Relaxed structures: Ga4TaNb3O16

A uniaxial stress strained Ga4TaNb3O16 along [001]. Positive strain is tensile. Indices refer to the conventional cell of the ordered crystal (C2). The atoms and the rest of the lattice relaxed, so that the only stress is the imposed one.

Ga4TaNb3O16 (C2), -1.2% uniaxial strain along [001], relaxed in HSE06 (VASP):
{"group": "C2", "cell": {"a": 9.167, "b": 11.179, "c": 6.646, "beta": 132.18}, "sites": [["Ga", "2a", 0, 0.0418, 0], ["Ga", "2a", 0, 0.542, 0], ["Ga", "4c", 0.2499, 0.7072, 0.4995], ["Nb", "2b", 0, 0.468, 0.5], ["Nb", "4c", 0.2492, 0.2824, 0.9973], ["O", "4c", 0.0294, 0.1827, 0.8295], ["O", "4c", 0.0301, 0.6828, 0.8293], ["O", "4c", 0.0511, 0.4312, 0.8294], ["O", "4c", 0.0517, 0.9314, 0.832], ["O", "4c", 0.1981, 0.819, 0.6697], ["O", "4c", 0.1987, 0.3189, 0.6695], ["O", "4c", 0.2201, 0.568, 0.6709], ["O", "4c", 0.2207, 0.0682, 0.6709], ["Ta", "2b", 0, 0.9648, 0.5]]}

Ga4TaNb3O16 (C2), -1.2% uniaxial strain along [001], relaxed in PBEsol (VASP):
{"group": "C2", "cell": {"a": 9.18, "b": 11.179, "c": 6.645, "beta": 132.1}, "sites": [["Ga", "2a", 0, 0.0422, 0], ["Ga", "2a", 0, 0.5424, 0], ["Ga", "4c", 0.25, 0.2068, 0.5003], ["Nb", "2b", 0, 0.4677, 0.5], ["Nb", "4c", 0.2493, 0.2826, 0.9974], ["O", "4c", 0.0288, 0.1821, 0.8284], ["O", "4c", 0.0293, 0.6821, 0.828], ["O", "4c", 0.0511, 0.4306, 0.8306], ["O", "4c", 0.0515, 0.9307, 0.8328], ["O", "4c", 0.1982, 0.8196, 0.6687], ["O", "4c", 0.1987, 0.3196, 0.6684], ["O", "4c", 0.2208, 0.5686, 0.6723], ["O", "4c", 0.2209, 0.0688, 0.6719], ["Ta", "2b", 0, 0.9647, 0.5]]}

Ga4TaNb3O16 (C2), -1.2% uniaxial strain along [001], relaxed in r2SCAN (VASP):
{"group": "C2", "cell": {"a": 9.189, "b": 11.192, "c": 6.65, "beta": 132.05}, "sites": [["Ga", "2a", 0, 0.0423, 0], ["Ga", "2a", 0, 0.5425, 0], ["Ga", "4c", 0.2499, 0.2068, 0.5002], ["Nb", "2b", 0, 0.4687, 0.5], ["Nb", "4c", 0.2494, 0.2818, 0.9975], ["O", "4c", 0.0285, 0.1819, 0.8283], ["O", "4c", 0.0289, 0.6817, 0.8278], ["O", "4c", 0.0507, 0.431, 0.8301], ["O", "4c", 0.0512, 0.9312, 0.8323], ["O", "4c", 0.1983, 0.8193, 0.6687], ["O", "4c", 0.1991, 0.3192, 0.6688], ["O", "4c", 0.2208, 0.0689, 0.6717], ["O", "4c", 0.2211, 0.5689, 0.6725], ["Ta", "2b", 0, 0.9652, 0.5]]}

Ga4TaNb3O16 (C2), -2.4% uniaxial strain along [001], relaxed in HSE06 (VASP):
{"group": "C2", "cell": {"a": 9.133, "b": 11.208, "c": 6.565, "beta": 131.74}, "sites": [["Ga", "2b", 0, 0.2922, 0.5], ["Ga", "2b", 0, 0.7921, 0.5], ["Ga", "4c", 0.25, 0.457, 0.9996], ["Nb", "2a", 0, 0.2189, 0], ["Nb", "4c", 0.2493, 0.0315, 0.4974], ["O", "4c", 0.0294, 0.9323, 0.3288], ["O", "4c", 0.0301, 0.4324, 0.3286], ["O", "4c", 0.0513, 0.1804, 0.3309], ["O", "4c", 0.052, 0.6805, 0.3338], ["O", "4c", 0.1978, 0.5698, 0.1682], ["O", "4c", 0.1984, 0.0697, 0.1679], ["O", "4c", 0.22, 0.3183, 0.1716], ["O", "4c", 0.2205, 0.8186, 0.1716], ["Ta", "2a", 0, 0.7157, 0]]}

Ga4TaNb3O16 (C2), -2.4% uniaxial strain along [001], relaxed in PBEsol (VASP):
{"group": "C2", "cell": {"a": 9.15, "b": 11.206, "c": 6.564, "beta": 131.67}, "sites": [["Ga", "2a", 0, 0.0423, 0], ["Ga", "2a", 0, 0.5424, 0], ["Ga", "4c", 0.25, 0.2069, 0.5002], ["Nb", "2b", 0, 0.4689, 0.5], ["Nb", "4c", 0.2494, 0.2815, 0.9975], ["O", "4c", 0.0287, 0.1817, 0.8274], ["O", "4c", 0.0291, 0.6816, 0.827], ["O", "4c", 0.0513, 0.4295, 0.8321], ["O", "4c", 0.0518, 0.9296, 0.8346], ["O", "4c", 0.1979, 0.8206, 0.6671], ["O", "4c", 0.1984, 0.3207, 0.6667], ["O", "4c", 0.2208, 0.0692, 0.6728], ["O", "4c", 0.2209, 0.569, 0.6733], ["Ta", "2b", 0, 0.9657, 0.5]]}

Ga4TaNb3O16 (C2), -2.4% uniaxial strain along [001], relaxed in r2SCAN (VASP):
{"group": "C2", "cell": {"a": 9.158, "b": 11.22, "c": 6.569, "beta": 131.62}, "sites": [["Ga", "2a", 0, 0.0425, 0], ["Ga", "2a", 0, 0.5427, 0], ["Ga", "4c", 0.2499, 0.2067, 0.5002], ["Nb", "2b", 0, 0.4697, 0.5], ["Nb", "4c", 0.2495, 0.2807, 0.9975], ["O", "4c", 0.0284, 0.1816, 0.8273], ["O", "4c", 0.0288, 0.6813, 0.8268], ["O", "4c", 0.0509, 0.4301, 0.8315], ["O", "4c", 0.0515, 0.9302, 0.8341], ["O", "4c", 0.198, 0.8202, 0.6672], ["O", "4c", 0.1989, 0.3201, 0.6673], ["O", "4c", 0.2208, 0.0693, 0.6727], ["O", "4c", 0.2212, 0.5693, 0.6735], ["Ta", "2b", 0, 0.9662, 0.5]]}

Ga4TaNb3O16 (C2), -3.6% uniaxial strain along [001], relaxed in HSE06 (VASP):
{"group": "C2", "cell": {"a": 9.104, "b": 11.236, "c": 6.485, "beta": 131.3}, "sites": [["Ga", "2b", 0, 0.2924, 0.5], ["Ga", "2b", 0, 0.7923, 0.5], ["Ga", "4c", 0.25, 0.4569, 0.9997], ["Nb", "2a", 0, 0.2199, 0], ["Nb", "4c", 0.2494, 0.0305, 0.4975], ["O", "4c", 0.0294, 0.932, 0.3279], ["O", "4c", 0.0299, 0.432, 0.3276], ["O", "4c", 0.0516, 0.1795, 0.3323], ["O", "4c", 0.0523, 0.6795, 0.3356], ["O", "4c", 0.1975, 0.5707, 0.1667], ["O", "4c", 0.1981, 0.0706, 0.1664], ["O", "4c", 0.2201, 0.3187, 0.1726], ["O", "4c", 0.2205, 0.8189, 0.1725], ["Ta", "2a", 0, 0.7167, 0]]}

Ga4TaNb3O16 (C2), -3.6% uniaxial strain along [001], relaxed in PBEsol (VASP):
{"group": "C2", "cell": {"a": 9.125, "b": 11.23, "c": 6.484, "beta": 131.24}, "sites": [["Ga", "2a", 0, 0.0423, 0], ["Ga", "2a", 0, 0.5424, 0], ["Ga", "4c", 0.2499, 0.207, 0.5001], ["Nb", "2b", 0, 0.4701, 0.5], ["Nb", "4c", 0.2495, 0.2803, 0.9975], ["O", "4c", 0.0284, 0.1814, 0.8262], ["O", "4c", 0.0288, 0.6812, 0.8257], ["O", "4c", 0.0515, 0.4285, 0.8335], ["O", "4c", 0.0522, 0.9285, 0.8363], ["O", "4c", 0.1976, 0.8217, 0.6657], ["O", "4c", 0.1981, 0.3217, 0.6652], ["O", "4c", 0.2209, 0.0696, 0.6741], ["O", "4c", 0.2212, 0.5694, 0.6745], ["Ta", "2b", 0, 0.9669, 0.5]]}

Ga4TaNb3O16 (C2), -3.6% uniaxial strain along [001], relaxed in r2SCAN (VASP):
{"group": "C2", "cell": {"a": 9.133, "b": 11.246, "c": 6.488, "beta": 131.2}, "sites": [["Ga", "2a", 0, 0.0427, 0], ["Ga", "2a", 0, 0.5428, 0], ["Ga", "4c", 0.2499, 0.2067, 0.5001], ["Nb", "2b", 0, 0.4709, 0.5], ["Nb", "4c", 0.2496, 0.2796, 0.9976], ["O", "4c", 0.0282, 0.1813, 0.826], ["O", "4c", 0.0285, 0.6808, 0.8254], ["O", "4c", 0.051, 0.4291, 0.8328], ["O", "4c", 0.0518, 0.9292, 0.8357], ["O", "4c", 0.1977, 0.8211, 0.6659], ["O", "4c", 0.1986, 0.3211, 0.6659], ["O", "4c", 0.2208, 0.0697, 0.6739], ["O", "4c", 0.2215, 0.5697, 0.6748], ["Ta", "2b", 0, 0.9673, 0.5]]}

Ga4TaNb3O16 (C2), -3.6% uniaxial strain along [001], other dimensions held, relaxed in HSE06 (VASP):
{"group": "C2", "cell": {"a": 9.054, "b": 11.15, "c": 6.485, "beta": 131.59}, "sites": [["Ga", "2a", 0, 0.0419, 0], ["Ga", "2a", 0, 0.542, 0], ["Ga", "4c", 0.25, 0.7074, 0.4998], ["Nb", "2b", 0, 0.4698, 0.5], ["Nb", "4c", 0.2494, 0.2806, 0.9973], ["O", "4c", 0.0287, 0.1813, 0.8266], ["O", "4c", 0.0292, 0.6812, 0.8261], ["O", "4c", 0.0507, 0.4291, 0.8316], ["O", "4c", 0.0513, 0.929, 0.8346], ["O", "4c", 0.1987, 0.821, 0.6678], ["O", "4c", 0.199, 0.3211, 0.667], ["O", "4c", 0.2209, 0.5694, 0.674], ["O", "4c", 0.2212, 0.0698, 0.674], ["Ta", "2b", 0, 0.9666, 0.5]]}

Ga4TaNb3O16 (C2), -3.6% uniaxial strain along [001], other dimensions held, relaxed in PBEsol (VASP):
{"group": "C2", "cell": {"a": 9.064, "b": 11.15, "c": 6.484, "beta": 131.49}, "sites": [["Ga", "2b", 0, 0.292, 0.5], ["Ga", "2b", 0, 0.7919, 0.5], ["Ga", "4c", 0.25, 0.9574, 0.0001], ["Nb", "2a", 0, 0.2198, 0], ["Nb", "4c", 0.2495, 0.0305, 0.4974], ["O", "4c", 0.0278, 0.9306, 0.3248], ["O", "4c", 0.0282, 0.4305, 0.3242], ["O", "4c", 0.0504, 0.1781, 0.3325], ["O", "4c", 0.0509, 0.6781, 0.3351], ["O", "4c", 0.199, 0.5719, 0.167], ["O", "4c", 0.1993, 0.0721, 0.1662], ["O", "4c", 0.2216, 0.8204, 0.1755], ["O", "4c", 0.2218, 0.3201, 0.1759], ["Ta", "2a", 0, 0.7167, 0]]}

Ga4TaNb3O16 (C2), -3.6% uniaxial strain along [001], other dimensions held, relaxed in r2SCAN (VASP):
{"group": "C2", "cell": {"a": 9.075, "b": 11.164, "c": 6.488, "beta": 131.45}, "sites": [["Ga", "2b", 0, 0.2923, 0.5], ["Ga", "2b", 0, 0.7923, 0.5], ["Ga", "4c", 0.2499, 0.9571, 0], ["Nb", "2a", 0, 0.2206, 0], ["Nb", "4c", 0.2495, 0.0298, 0.4975], ["O", "4c", 0.0276, 0.9305, 0.3249], ["O", "4c", 0.0279, 0.4301, 0.3241], ["O", "4c", 0.0501, 0.1787, 0.332], ["O", "4c", 0.0507, 0.6788, 0.3347], ["O", "4c", 0.1989, 0.5714, 0.167], ["O", "4c", 0.1996, 0.0715, 0.1666], ["O", "4c", 0.2214, 0.8205, 0.1752], ["O", "4c", 0.2221, 0.3204, 0.176], ["Ta", "2a", 0, 0.7171, 0]]}
